Relaxed point defects in MgGeAs2 (I-42d)

Each is one defect in a periodic cell, named by the atoms that it adds and removes. Nearby atoms may have rearranged, and its site needn't be the most stable one. Unless it was free, the lattice is the bulk crystal's, which may come from another functional.

Li in place of one Mg atom (As24Ge12LiMg11, charge -1), relaxed in r2SCAN:
48
Lattice="-8.9444 2.9815 -5.5499 -2.9815 8.9444 5.5499 2.9815 8.9444 -5.5499" pbc="T T T"
Mg -5.99 8.982 -8.387
As -7.442 7.317 -6.957
As -4.483 10.592 -6.962
As -7.464 13.268 -6.951
Mg -2.984 8.96 -5.577
Ge -5.977 11.926 -5.561
Ge -5.976 5.962 -5.545
As -7.336 4.412 -4.26
As -4.611 7.466 -4.175
As 1.37 7.517 -4.243
As -1.353 10.44 -4.166
As -4.621 13.413 -4.166
As -7.308 16.395 -4.169
As -7.325 10.445 -4.147
Ge -5.979 3.003 -2.818
Mg -8.921 5.915 -2.837
Mg -2.99 5.965 -2.777
Ge -5.966 8.938 -2.784
Ge 0.004 8.919 -2.809
Mg -2.987 11.922 -2.776
Ge -5.969 14.903 -2.782
Mg -8.991 11.902 -2.724
As -4.483 4.321 -1.391
As -7.459 7.58 -1.408
As -1.493 7.601 -1.387
As -4.479 10.282 -1.375
As -7.46 13.566 -1.387
As -1.502 13.565 -1.389
As -4.47 16.241 -1.386
As -1.433 1.618 -1.307
As -10.49 10.305 -1.297
Ge -2.974 2.975 -0.022
Mg -5.959 5.967 0.003
Mg 0.001 5.955 -0.003
Ge -8.946 8.943 -0.02
Ge -2.981 8.941 0.012
Mg -5.98 11.923 0.01
Mg -0.01 11.923 -0.006
Ge -2.974 14.917 0.02
As -1.638 4.468 1.391
As -4.324 7.45 1.408
As -7.588 10.411 1.408
As -1.638 10.439 1.404
As -4.335 13.415 1.39
Ge -2.955 5.968 2.796
Mg -5.922 8.968 2.826
Ge -3.01 11.916 2.792
Li -2.988 8.944 5.532

Li in place of one Mg atom (As24Ge12LiMg11, charge +1), relaxed in r2SCAN:
48
Lattice="-8.9444 2.9815 -5.5499 -2.9815 8.9444 5.5499 2.9815 8.9444 -5.5499" pbc="T T T"
Mg -5.984 8.995 -8.408
Ge -3.002 11.951 -8.308
As -7.426 7.329 -6.971
As -4.51 10.595 -6.957
As -7.439 13.264 -6.945
Mg -2.995 8.951 -5.575
Ge -5.964 5.973 -5.522
Ge -5.986 11.922 -5.516
Ge -0.008 11.925 -5.515
Mg -2.986 14.911 -5.536
Ge -5.964 17.871 -5.528
As -7.319 4.371 -4.309
As 1.363 7.573 -4.288
As -4.617 7.477 -4.164
As -1.353 10.408 -4.164
As -4.619 13.413 -4.164
As -7.308 16.379 -4.169
As -7.328 10.417 -4.144
Mg -8.917 5.893 -2.844
Mg -2.977 5.973 -2.777
Ge 0.009 8.919 -2.758
Mg -2.997 11.914 -2.771
Ge -5.963 14.896 -2.762
Ge -5.973 8.935 -2.749
Mg -8.986 11.917 -2.746
Ge 0.028 14.903 -2.739
As -1.505 1.65 -1.369
As -4.462 4.331 -1.388
As -7.474 7.569 -1.415
As -1.496 7.599 -1.379
As -4.47 10.271 -1.37
As -7.473 13.574 -1.4
As -1.511 13.568 -1.406
As -4.471 16.249 -1.396
As -10.45 10.291 -1.329
Mg -0.004 5.949 -0.001
Ge -2.981 8.936 0.032
Mg -5.966 11.937 -0.002
Mg -0.009 11.933 -0.021
Ge -2.967 14.92 0.03
As -1.626 4.465 1.396
As -4.311 7.427 1.396
As -7.6 10.453 1.389
As -1.639 10.456 1.385
As -4.327 13.421 1.378
Mg -5.932 8.93 2.791
Ge -2.992 11.926 2.806
Li -2.992 8.954 5.49

Li in place of one Mg atom (As24Ge12LiMg11, atomic moments summing to 0.5 μB), relaxed in r2SCAN:
48
Lattice="-8.9444 2.9815 -5.5499 -2.9815 8.9444 5.5499 2.9815 8.9444 -5.5499" pbc="T T T"
Mg -5.972 8.995 -8.409
As -7.434 7.343 -6.967
As -4.498 10.605 -6.964
As -7.46 13.275 -6.946
Mg -2.991 8.962 -5.582
Ge -5.959 5.979 -5.547
Mg -8.941 8.942 -5.544
Ge -5.984 11.933 -5.544
Ge -0.005 11.937 -5.529
As -7.326 4.417 -4.29
As 1.351 7.554 -4.264
As -4.611 7.479 -4.17
As -1.365 10.436 -4.164
As -4.617 13.414 -4.169
As -7.3 16.396 -4.173
As -7.323 10.443 -4.142
Ge -5.98 3.01 -2.794
Mg -8.917 5.909 -2.833
Mg -2.98 5.981 -2.777
Ge -5.968 8.943 -2.772
Ge -0.004 8.931 -2.781
Mg -2.999 11.925 -2.768
Ge -5.964 14.897 -2.781
Mg -8.989 11.902 -2.727
Mg -2.947 17.881 -2.737
As -4.469 4.332 -1.395
As -7.451 7.574 -1.409
As -1.493 7.604 -1.374
As -4.478 10.28 -1.371
As -7.464 13.573 -1.397
As -1.5 13.566 -1.394
As -4.481 16.244 -1.388
As -1.48 1.649 -1.337
As -10.479 10.301 -1.3
Mg -5.955 5.972 0.013
Ge -8.934 8.934 -0.011
Ge -2.983 8.943 0.02
Mg -5.969 11.932 0.002
Mg -0.007 11.931 -0.005
Ge -2.971 14.913 0.019
As -1.627 4.47 1.403
As -4.312 7.444 1.411
As -7.59 10.437 1.4
As -1.634 10.443 1.4
As -4.334 13.422 1.39
Ge -2.948 5.965 2.805
Ge -2.984 11.924 2.798
Li -2.983 8.946 5.516

Ga in place of one Ge atom (As24GaGe11Mg12, charge -1), relaxed in r2SCAN:
48
Lattice="-8.9444 2.9815 -5.5499 -2.9815 8.9444 5.5499 2.9815 8.9444 -5.5499" pbc="T T T"
Mg -5.971 11.923 -11.077
Mg -5.936 8.951 -8.318
Ge -2.985 11.884 -8.337
Mg -5.999 14.887 -8.308
As -7.457 7.306 -6.934
As -4.468 10.584 -6.949
As -7.476 13.265 -6.926
Ge -5.965 5.956 -5.551
Mg -3.015 8.955 -5.58
Ga -5.962 11.923 -5.557
Mg -8.932 14.901 -5.567
Mg -8.942 8.962 -5.538
Ge -0.019 11.929 -5.546
Mg -2.99 14.881 -5.518
Ge -5.954 17.871 -5.545
As -4.62 7.451 -4.16
As -7.309 10.42 -4.168
As -1.383 10.436 -4.176
As -4.615 13.412 -4.156
As -7.304 16.386 -4.158
As -7.307 4.469 -4.15
As 1.337 7.461 -4.131
Mg -2.986 5.962 -2.777
Ge -6.004 8.93 -2.793
Ge -0.012 8.986 -2.775
Mg -8.929 11.888 -2.787
Mg -2.993 11.952 -2.78
Ge -5.928 14.899 -2.792
Ge 0.003 14.903 -2.774
Mg -2.989 17.888 -2.771
As -1.495 1.641 -1.377
As -4.48 4.314 -1.399
As -7.453 7.57 -1.374
As -1.494 7.609 -1.394
As -10.438 10.28 -1.363
As -4.471 10.26 -1.407
As -7.456 13.573 -1.408
As -1.488 13.571 -1.369
As -4.477 16.254 -1.362
Ge -2.984 8.941 0.004
Mg -5.954 11.926 -0.045
Ge -2.976 14.92 0.014
As -1.634 4.476 1.379
As -4.333 7.451 1.396
As -7.57 10.438 1.361
As -1.623 10.431 1.393
As -4.333 13.411 1.382
Ge -2.982 11.918 2.768

Ga in place of one Ge atom (As24GaGe11Mg12, charge +1), relaxed in r2SCAN:
48
Lattice="-8.9444 2.9815 -5.5499 -2.9815 8.9444 5.5499 2.9815 8.9444 -5.5499" pbc="T T T"
Mg -6.018 8.897 -8.457
As -5.008 11.039 -7.208
As -6.996 12.839 -7.196
As -7.45 7.353 -6.963
Ge -5.914 6.052 -5.611
Mg -8.877 14.873 -5.561
Mg -8.937 8.946 -5.527
Mg -2.934 8.932 -5.494
Mg -2.953 14.891 -5.477
Ge -5.975 17.874 -5.513
Ga -5.995 11.899 -5.074
As -7.294 4.591 -4.284
As 1.319 7.398 -4.293
As -4.619 7.529 -4.161
As -1.318 10.479 -4.158
As -7.281 16.332 -4.157
As -7.411 10.353 -3.978
As -4.529 13.441 -4.041
Ge 0.018 8.834 -2.864
Ge -6.044 3.118 -2.837
Mg -8.881 6.025 -2.816
Mg -2.979 5.982 -2.808
Ge -0.004 14.897 -2.759
Ge -5.992 8.912 -2.681
Mg -2.987 11.875 -2.689
Ge -5.918 14.893 -2.737
Mg -8.984 11.909 -2.645
As -1.463 1.665 -1.418
As -4.495 4.348 -1.394
As -1.473 7.594 -1.385
As -1.464 13.517 -1.386
As -7.431 13.587 -1.363
As -4.457 16.264 -1.38
As -7.445 7.558 -1.291
As -10.478 10.249 -1.311
As -4.493 10.257 -1.303
Mg -0.016 0.034 0.002
Ge -2.965 3.005 -0.035
Ge -2.954 8.928 0.027
Ge -3.015 14.84 -0.04
Mg -6.02 11.9 0.063
As -1.641 4.475 1.399
As -4.308 7.461 1.422
As -1.563 10.403 1.383
As -4.336 13.389 1.387
As -7.684 10.433 1.48
Ge -2.932 11.936 2.736
Mg -5.95 8.965 2.784

Ga in place of one Ge atom (As48GaGe23Mg24, atomic moments summing to 0.5 μB), relaxed in r2SCAN:
96
Lattice="8.9444 8.9444 5.5499 8.9444 -8.9444 -5.5499 -5.9629 5.9629 -11.0998" pbc="T T T"
As 4.624 -1.499 -15.247
Mg 2.948 -0.021 -13.865
As 4.503 -4.333 -12.477
As -1.499 1.635 -12.489
As 4.469 1.624 -12.49
Mg 0.003 -0.002 -11.114
Mg 5.956 -0.019 -11.079
Ge -2.984 2.985 -11.102
Ge 2.971 2.964 -11.098
Ge 8.947 2.988 -11.092
Mg 5.95 5.937 -11.093
Mg 11.923 5.96 -11.08
As 7.589 -4.475 -9.707
As 4.329 -1.483 -9.71
As 1.636 1.486 -9.7
As 7.602 1.492 -9.718
As -1.623 4.472 -9.734
As 4.314 4.452 -9.703
As 10.281 4.478 -9.693
As 1.633 7.447 -9.706
As 7.579 7.444 -9.732
Mg 5.946 -2.964 -8.33
Ge 3.007 -0.005 -8.332
Ge 8.942 0.007 -8.317
Mg -0.006 2.98 -8.325
Mg 5.958 2.97 -8.313
Mg 11.956 2.996 -8.315
Ge -2.978 5.93 -8.316
Ge 2.974 5.953 -8.318
Ge 8.943 5.997 -8.312
Mg -0.006 8.942 -8.319
Mg 5.959 8.937 -8.33
As 7.451 -7.314 -6.926
As 1.503 -1.346 -6.948
As 7.462 -1.343 -6.922
As 4.46 1.355 -6.916
As 10.442 1.356 -6.938
As 1.486 4.613 -6.926
As 7.456 4.618 -6.946
As -1.492 7.303 -6.943
As 4.47 7.299 -6.94
As 10.413 7.315 -6.925
As 1.489 10.583 -6.932
Ge 5.967 5.957 -5.551
Ga 11.927 5.959 -5.556
Mg 2.973 8.934 -5.553
Mg 8.95 -2.992 -5.548
Ge 5.947 -0.005 -5.547
Ge 11.929 0.004 -5.55
Mg 2.972 2.982 -5.528
Mg 8.94 2.988 -5.526
Ge -0.013 5.96 -5.547
As 7.293 -4.472 -4.177
As 4.609 -1.498 -4.161
As 10.584 -1.49 -4.166
As 1.33 1.483 -4.156
As 7.297 1.48 -4.157
As 4.618 4.476 -4.156
As 10.581 4.462 -4.168
As 1.337 7.45 -4.157
As 7.312 7.444 -4.157
As 4.623 10.423 -4.175
As 13.265 1.484 -4.148
Ge 5.957 -2.986 -2.774
Ge 11.92 -2.985 -2.769
Mg 2.974 -0.003 -2.772
Mg 8.944 -0.002 -2.773
Mg 14.906 -0.003 -2.773
Ge -0.013 2.976 -2.769
Ge 5.959 2.984 -2.768
Ge 11.89 2.979 -2.784
Mg 8.957 5.931 -2.78
Mg 2.978 5.963 -2.769
Ge 5.965 8.942 -2.773
As 7.461 -1.648 -1.399
As 13.418 -1.642 -1.389
As 4.471 1.633 -1.388
As 10.44 1.618 -1.37
As 1.494 4.315 -1.389
As 7.443 4.322 -1.373
As 13.404 4.32 -1.406
As 4.474 7.597 -1.385
As 7.458 10.278 -1.386
Mg 5.972 -0.005 -0.013
Ge 2.978 2.969 0.009
Ge 8.94 2.968 0
Ge 14.886 2.976 -0.009
Mg 5.959 5.966 0.01
Mg 11.921 5.951 -0.009
Ge 8.948 8.932 -0.008
Mg 5.949 11.916 -0.016
As 4.32 4.472 1.388
As 10.28 4.466 1.389
As 7.605 7.453 1.39
Ge 8.942 5.961 2.78
As 10.427 7.309 4.165

Sb in place of one Ge atom (As24Ge11Mg12Sb, charge -1), relaxed in r2SCAN:
48
Lattice="-8.9444 2.9815 -5.5499 -2.9815 8.9444 5.5499 2.9815 8.9444 -5.5499" pbc="T T T"
Mg -5.996 11.969 -10.993
Mg -5.876 9.064 -8.332
Mg -5.874 14.737 -8.324
As -4.311 10.792 -7.205
As -7.621 13.355 -6.973
As -7.437 7.447 -6.924
Mg -3.077 9.045 -5.779
Ge -5.933 6.103 -5.557
Ge -5.937 17.802 -5.561
Sb -6.324 11.555 -5.518
Mg -3.001 14.672 -5.526
Mg -8.917 8.964 -5.347
As -7.137 4.457 -4.25
As -1.413 10.423 -4.293
As -4.616 7.618 -4.185
As -4.756 13.265 -4.158
As 1.295 7.487 -4.137
As -7.322 16.388 -4.149
As -7.683 10.363 -3.501
Ge -5.66 2.923 -3.01
Mg -2.955 6.09 -2.815
Ge -0.107 8.981 -2.808
Mg -3.01 11.854 -2.841
Ge -5.977 14.884 -2.817
Ge -0.013 14.792 -2.741
Ge -6.014 8.882 -2.629
Mg -9.21 12.027 -2.319
As -4.356 4.347 -1.486
As -4.495 16.277 -1.454
As -1.447 1.649 -1.402
As -4.362 10.187 -1.384
As -1.597 13.512 -1.395
As -7.438 7.425 -1.306
As -1.432 7.581 -1.305
As -7.456 13.665 -1.345
As -10.613 10.152 -1.189
Mg -5.841 11.964 -0.216
Ge -2.958 2.979 -0.037
Ge -3.015 14.958 -0.03
Ge -2.953 8.88 0.087
Mg -0.091 11.953 0.053
As -7.372 10.377 1.107
As -1.606 4.364 1.449
As -4.326 7.316 1.394
As -4.363 13.462 1.354
As -1.643 10.429 1.504
Mg -5.902 8.928 2.712
Ge -2.989 12.021 2.785

Sb in place of one Ge atom (As24Ge11Mg12Sb, atomic moments summing to 0.5 μB), relaxed in r2SCAN:
48
Lattice="-8.9444 2.9815 -5.5499 -2.9815 8.9444 5.5499 2.9815 8.9444 -5.5499" pbc="T T T"
Mg -5.964 8.933 -8.417
As -4.343 10.535 -7.164
As -7.574 13.384 -7.061
As -7.442 7.353 -6.931
Mg -3.018 8.951 -5.618
Ge -0.017 11.918 -5.568
Ge -5.948 6.017 -5.544
Mg -8.962 8.924 -5.493
Mg 2.949 8.955 -5.516
Sb -6.088 11.794 -5.549
Mg -2.964 14.826 -5.498
Ge -5.947 17.844 -5.549
As -7.256 4.46 -4.211
As 1.302 7.478 -4.159
As -1.412 10.437 -4.222
As -7.303 16.357 -4.186
As -4.622 7.51 -4.148
As -4.608 13.403 -4.067
As -7.554 10.297 -3.795
Ge -5.839 2.962 -2.911
Mg -8.902 5.947 -2.836
Mg -2.984 6.004 -2.77
Ge -0.084 8.959 -2.819
Ge -5.969 14.922 -2.763
Ge -0.015 14.852 -2.751
Ge -5.99 8.87 -2.663
Mg -2.984 11.869 -2.74
Mg -9.068 11.97 -2.554
As -1.483 1.648 -1.385
As -4.459 4.32 -1.42
As -1.537 13.544 -1.367
As -7.446 13.611 -1.353
As -4.475 16.266 -1.391
As -7.455 7.489 -1.315
As -1.472 7.597 -1.348
As -10.515 10.216 -1.287
As -4.442 10.226 -1.35
Mg -5.905 11.947 -0.066
Mg -0.051 11.927 0.015
Ge -3.005 14.922 -0.003
Ge -2.964 8.913 0.055
As -7.491 10.406 1.271
As -1.66 4.44 1.391
As -4.319 7.409 1.419
As -1.636 10.433 1.447
As -4.344 13.439 1.395
Mg -5.94 8.941 2.765
Ge -2.989 11.962 2.784

Sb in place of one Ge atom (As48Ge23Mg24Sb, charge +1), relaxed in r2SCAN:
96
Lattice="8.9444 8.9444 5.5499 8.9444 -8.9444 -5.5499 -5.9629 5.9629 -11.0998" pbc="T T T"
As 4.632 -1.498 -15.292
Mg 3.025 0.042 -13.938
As 4.558 -4.416 -12.605
As -1.495 1.641 -12.499
As 4.475 1.638 -12.488
Sb 2.983 -2.983 -11.103
Mg 5.996 0.034 -11.118
Ge -2.983 2.984 -11.118
Ge 2.986 2.98 -11.101
Ge 8.942 2.978 -11.117
Mg 5.951 5.936 -11.099
As 7.607 -4.467 -9.713
As 1.643 1.483 -9.721
As 7.609 1.505 -9.705
As -1.617 4.459 -9.74
As 4.317 4.462 -9.701
As 10.279 4.48 -9.737
As 1.635 7.446 -9.707
As 7.576 7.461 -9.734
As 4.412 -1.411 -9.594
Mg 11.89 2.936 -8.392
Ge 8.898 5.944 -8.374
Ge -2.93 5.984 -8.378
Mg 6.011 -3.019 -8.262
Ge 8.947 0.005 -8.325
Ge 2.963 0.051 -8.267
Mg 0.01 2.98 -8.325
Mg 5.966 2.988 -8.32
Ge 2.979 5.961 -8.32
Mg 0.001 8.943 -8.326
Mg 5.952 8.946 -8.324
As 10.356 7.398 -7.057
As 7.451 -7.303 -6.944
As 1.502 -1.336 -6.909
As 7.463 -1.326 -6.923
As 10.443 1.342 -6.941
As 4.485 1.367 -6.91
As 1.493 4.615 -6.934
As 7.462 4.623 -6.926
As -1.493 7.304 -6.933
As 4.472 7.303 -6.945
As 1.494 10.578 -6.937
Ge 11.926 -0.009 -5.553
Mg 8.915 2.94 -5.567
Ge 0.007 5.961 -5.552
Ge 5.956 5.965 -5.552
Mg 2.982 8.935 -5.556
Mg 8.952 -2.978 -5.549
Ge -0.004 0.004 -5.537
Ge 5.961 -0.002 -5.533
Mg -2.943 2.949 -5.526
Mg 2.978 2.996 -5.527
Mg 8.907 8.972 -5.527
As 7.292 -4.466 -4.176
As 4.62 -1.491 -4.156
As 10.586 -1.492 -4.161
As 1.337 1.494 -4.157
As 13.262 1.492 -4.168
As 4.627 4.48 -4.155
As 7.3 7.448 -4.161
As 1.339 7.455 -4.162
As 4.636 10.425 -4.182
As 7.297 1.485 -4.146
As 10.492 4.395 -4.047
Ge 5.964 -2.98 -2.773
Ge 11.929 -2.983 -2.777
Mg 2.98 0.003 -2.775
Mg 8.942 -0.012 -2.779
Mg 14.907 -0.003 -2.777
Ge 0.002 2.986 -2.772
Ge 5.962 2.986 -2.768
Mg 2.982 5.969 -2.775
Ge 5.966 8.946 -2.771
Ge 11.94 2.932 -2.722
Mg 8.9 6.004 -2.709
As 7.46 -1.649 -1.393
As 13.414 -1.641 -1.396
As 4.475 1.639 -1.393
As 10.416 1.616 -1.366
As 1.49 4.331 -1.393
As 7.447 4.314 -1.373
As 13.404 4.32 -1.373
As 4.477 7.601 -1.388
As 7.468 10.283 -1.398
Mg 0.001 0 -0.022
Mg 5.979 0.003 -0.02
Ge 2.99 2.989 -0.017
Ge 8.937 2.977 0.015
Ge 14.908 2.975 -0.005
Mg 5.957 5.962 0.007
Mg 11.923 5.959 0.026
As 4.321 4.466 1.389
As 10.276 4.47 1.393
As 7.598 7.452 1.386
Ge 8.939 5.965 2.777
As 10.433 7.306 4.152

Co in place of one Ge atom (As24CoGe11Mg12, charge -1, atomic moments summing to 1.8 μB), relaxed in r2SCAN:
48
Lattice="-8.9444 2.9815 -5.5499 -2.9815 8.9444 5.5499 2.9815 8.9444 -5.5499" pbc="T T T"
Mg -5.96 11.925 -11.094
Mg -5.966 8.958 -8.326
Ge -3.028 11.901 -8.315
Mg -5.987 14.91 -8.309
As -7.461 7.325 -6.926
As -4.588 10.655 -6.919
As -7.346 13.177 -6.932
Ge -5.966 5.953 -5.566
Mg -8.88 14.87 -5.579
Mg -8.933 8.969 -5.5
Mg -3.064 8.993 -5.542
Co -5.979 11.918 -5.524
Mg -2.992 14.863 -5.461
Ge -5.969 17.874 -5.547
As -7.314 4.485 -4.157
As 1.328 7.456 -4.168
As -7.205 10.402 -4.222
As -1.367 10.45 -4.171
As -4.71 13.397 -4.212
As -4.644 7.448 -4.144
As -7.297 16.384 -4.14
Mg -8.874 11.87 -2.851
Mg -2.978 5.957 -2.78
Ge 0.017 8.981 -2.773
Mg -3.041 11.971 -2.828
Ge -5.914 14.898 -2.762
Ge 0.002 14.904 -2.753
Mg -2.994 17.889 -2.782
Ge -6.018 8.922 -2.745
As -1.492 1.626 -1.395
As -4.492 4.333 -1.392
As -1.477 7.595 -1.398
As -10.414 10.306 -1.389
As -4.471 10.278 -1.402
As -1.493 13.531 -1.387
As -7.456 13.559 -1.409
As -7.45 7.546 -1.328
As -4.493 16.298 -1.344
Ge -2.997 2.98 -0.018
Ge -2.974 8.947 -0.021
Mg -5.965 11.925 -0.02
Ge -2.982 14.914 -0.015
As -1.656 4.48 1.382
As -4.303 7.457 1.398
As -7.609 10.441 1.382
As -1.614 10.426 1.377
As -4.308 13.404 1.384
Ge -2.96 11.914 2.776

Co in place of one Ge atom (As24CoGe11Mg12, charge +1), relaxed in r2SCAN:
48
Lattice="-8.9444 2.9815 -5.5499 -2.9815 8.9444 5.5499 2.9815 8.9444 -5.5499" pbc="T T T"
Mg -5.965 8.943 -8.278
Ge -2.998 11.93 -8.29
Mg -5.939 14.898 -8.269
As -7.45 7.315 -6.881
As -7.333 13.125 -6.861
As -4.538 10.669 -6.825
Co -5.961 11.89 -5.567
Ge -5.968 5.958 -5.515
Mg -2.969 8.909 -5.549
Mg -8.932 8.968 -5.489
Mg -2.983 14.878 -5.529
Ge -5.961 17.903 -5.531
As -4.788 13.287 -4.279
As 1.376 7.423 -4.186
As -1.312 10.405 -4.167
As -7.135 10.534 -4.23
As -7.318 16.393 -4.167
As -7.323 4.459 -4.136
As -4.595 7.446 -4.138
Ge 0.046 8.895 -2.762
Mg -8.919 11.927 -2.809
Mg -2.994 11.897 -2.843
Ge -5.999 14.87 -2.783
Ge 0.001 14.895 -2.782
Mg -2.968 5.953 -2.729
Ge -5.907 8.958 -2.749
As -1.467 1.632 -1.4
As -7.44 7.63 -1.367
As -1.47 7.607 -1.352
As -10.409 10.278 -1.412
As -4.45 10.309 -1.353
As -7.467 13.548 -1.363
As -1.515 13.542 -1.438
As -4.47 16.209 -1.423
As -4.468 4.303 -1.346
Ge -2.946 2.957 0.009
Ge -2.956 8.961 0.025
Mg -11.909 11.918 -0.019
Mg -5.972 11.927 0.037
Mg 0.023 11.923 -0.048
Ge -2.983 14.882 0.005
As -1.616 4.45 1.427
As -4.314 7.452 1.384
As -7.613 10.432 1.432
As -1.599 10.457 1.388
As -4.324 13.417 1.413
Mg -5.953 8.938 2.774
Ge -2.959 11.942 2.786

Co in place of one Ge atom (As24CoGe11Mg12, charge +3), relaxed in r2SCAN:
48
Lattice="-8.9444 2.9815 -5.5499 -2.9815 8.9444 5.5499 2.9815 8.9444 -5.5499" pbc="T T T"
Mg -5.983 8.929 -8.288
Mg -5.962 14.889 -8.275
As -7.472 7.323 -6.896
As -7.376 13.134 -6.856
As -4.555 10.731 -6.824
Mg -2.976 8.875 -5.574
Co -5.988 11.892 -5.576
Ge -5.981 5.975 -5.514
Mg -2.965 14.899 -5.533
As -4.813 13.305 -4.323
As -7.347 4.471 -4.175
As -4.619 7.461 -4.151
As 1.365 7.483 -4.204
As -1.335 10.415 -4.205
As -7.118 10.522 -4.249
As -7.313 16.416 -4.162
Mg -8.939 11.913 -2.853
Mg -3.001 11.884 -2.851
Ge -5.986 3.024 -2.756
Ge 0.017 8.919 -2.768
Ge -6.002 14.851 -2.771
Ge -0.003 14.894 -2.783
Mg -2.973 5.97 -2.745
Ge -5.924 8.941 -2.734
As -1.503 1.64 -1.408
As -4.477 4.329 -1.355
As -7.463 7.62 -1.369
As -1.476 7.616 -1.355
As -10.403 10.276 -1.441
As -4.467 10.315 -1.37
As -7.501 13.55 -1.377
As -1.541 13.557 -1.45
As -4.454 16.203 -1.434
Ge -2.967 2.97 -0.003
Ge -8.938 8.965 0.025
Ge -2.964 8.957 0.019
Mg -5.97 11.918 0.03
Mg 0.021 11.942 -0.045
Ge -2.972 14.872 0.035
Mg -0.034 5.97 0.056
As -1.642 4.436 1.433
As -4.315 7.462 1.383
As -7.63 10.46 1.429
As -1.632 10.49 1.365
As -4.343 13.425 1.406
Mg -5.957 8.93 2.76
Ge -2.979 11.938 2.801
Mg -2.95 8.932 5.483

Co in place of one Ge atom (As24CoGe11Mg12, charge -3, atomic moments summing to 1.8 μB), relaxed in r2SCAN:
48
Lattice="-8.9444 2.9815 -5.5499 -2.9815 8.9444 5.5499 2.9815 8.9444 -5.5499" pbc="T T T"
Mg -5.964 11.916 -11.028
Mg -5.903 9.024 -8.296
Ge -2.991 11.803 -8.295
Mg -6.032 14.812 -8.25
As -7.452 7.34 -6.951
As -4.578 10.694 -6.882
As -7.4 13.17 -6.824
Ge -5.986 5.937 -5.568
Mg -3.105 9.02 -5.622
Ge -0.043 11.931 -5.556
Mg -8.87 14.89 -5.618
Mg -8.956 8.955 -5.508
Mg -2.965 14.859 -5.471
Co -5.967 11.934 -5.439
As -4.645 7.443 -4.175
As -7.27 10.389 -4.232
As -1.417 10.444 -4.204
As -4.656 13.433 -4.203
As -7.282 4.455 -4.116
As 1.3 7.477 -4.103
As -7.298 16.406 -4.141
Mg -8.883 11.858 -2.865
Mg -2.989 5.962 -2.806
Ge -6.061 8.906 -2.794
Mg -3.035 11.987 -2.848
Ge -5.882 14.915 -2.791
Ge 0.016 14.902 -2.752
Mg -2.989 17.883 -2.771
Ge -0.011 9.067 -2.726
As -1.49 1.622 -1.366
As -4.47 4.332 -1.417
As -1.498 7.584 -1.409
As -10.418 10.311 -1.363
As -4.47 10.255 -1.449
As -1.492 13.548 -1.38
As -7.46 13.575 -1.439
As -7.451 7.499 -1.348
As -4.497 16.31 -1.322
Mg -5.945 11.927 -0.089
Ge -8.918 8.909 -0.01
Ge -2.975 8.943 -0.036
Ge -2.967 14.941 -0.007
As -7.537 10.428 1.322
As -1.642 4.451 1.399
As -4.299 7.461 1.402
As -1.615 10.443 1.36
As -4.312 13.4 1.365
Ge -2.965 11.909 2.777

Co in place of one Ge atom (As24CoGe11Mg12, charge -2, atomic moments summing to 2.5 μB), relaxed in r2SCAN:
48
Lattice="-8.9444 2.9815 -5.5499 -2.9815 8.9444 5.5499 2.9815 8.9444 -5.5499" pbc="T T T"
Mg -5.964 11.921 -11.053
Mg -5.909 8.998 -8.288
Ge -2.982 11.843 -8.317
Mg -6.024 14.847 -8.264
As -7.455 7.336 -6.93
As -4.494 10.643 -6.9
As -7.46 13.216 -6.869
Ge -5.978 5.943 -5.561
Mg -3.055 8.974 -5.591
Co -5.975 11.921 -5.555
Ge -0.027 11.925 -5.555
Mg -8.911 14.9 -5.582
Ge -5.956 17.862 -5.554
Mg -8.934 8.978 -5.498
Mg -2.997 14.848 -5.475
As -4.645 7.444 -4.159
As -7.239 10.425 -4.214
As -1.4 10.44 -4.189
As -4.695 13.392 -4.209
As -7.293 4.461 -4.124
As 1.317 7.469 -4.117
As -7.3 16.396 -4.14
Mg -2.985 5.962 -2.792
Ge -6.038 8.922 -2.78
Ge -0.014 9.029 -2.753
Mg -8.889 11.866 -2.844
Mg -3.034 11.984 -2.836
Ge -5.897 14.9 -2.789
Ge 0.013 14.9 -2.754
As -1.492 1.623 -1.374
As -4.475 4.326 -1.406
As -1.489 7.594 -1.403
As -10.424 10.309 -1.368
As -4.467 10.269 -1.431
As -7.459 13.573 -1.426
As -1.496 13.551 -1.38
As -7.455 7.53 -1.348
As -4.482 16.291 -1.347
Mg -5.945 11.934 -0.069
Ge -2.983 8.943 -0.025
Ge -2.97 14.932 -0.005
As -7.558 10.438 1.333
As -1.639 4.466 1.388
As -4.307 7.445 1.395
As -1.629 10.433 1.383
As -4.31 13.407 1.378
Mg -5.968 8.941 2.765
Ge -2.968 11.915 2.787

Co in place of one Ge atom (As24CoGe11Mg12, atomic moments summing to 1 μB), relaxed in r2SCAN:
48
Lattice="-8.9444 2.9815 -5.5499 -2.9815 8.9444 5.5499 2.9815 8.9444 -5.5499" pbc="T T T"
Mg -5.976 8.954 -8.299
Ge -3.034 11.914 -8.264
Mg -5.957 14.888 -8.269
As -7.461 7.305 -6.92
As -7.345 13.144 -6.857
As -4.597 10.643 -6.839
Ge -5.973 5.935 -5.561
Ge -0.003 11.901 -5.55
Mg -8.914 14.911 -5.589
Mg -3.023 8.953 -5.52
Co -5.969 11.92 -5.493
Mg -2.958 14.908 -5.491
As -7.225 10.402 -4.297
As -4.729 13.421 -4.276
As -4.634 7.424 -4.152
As 1.344 7.442 -4.174
As -7.309 16.418 -4.167
As -7.318 4.464 -4.137
As -1.337 10.422 -4.145
Mg -8.878 11.917 -2.886
Mg -3.03 11.956 -2.863
Mg -2.983 5.939 -2.772
Ge -5.976 8.936 -2.785
Ge -5.945 14.925 -2.789
Ge 0.03 8.924 -2.741
As -1.486 1.621 -1.394
As -4.481 4.323 -1.359
As -7.449 7.598 -1.351
As -1.496 7.579 -1.385
As -10.399 10.322 -1.426
As -4.482 10.308 -1.41
As -7.449 13.556 -1.418
As -1.513 13.554 -1.427
As -4.488 16.284 -1.372
Mg -0.03 5.93 0.034
Ge -8.949 8.97 -0.004
Ge -2.975 8.965 -0.034
Mg -11.915 11.921 -0.006
Mg -5.981 11.931 0.004
Ge -2.992 14.907 -0.012
As -1.653 4.437 1.426
As -4.296 7.481 1.388
As -1.622 10.447 1.355
As -7.63 10.452 1.419
As -4.314 13.404 1.39
Ge -2.976 5.972 2.779
Mg -5.971 8.95 2.768
Ge -2.967 11.915 2.775
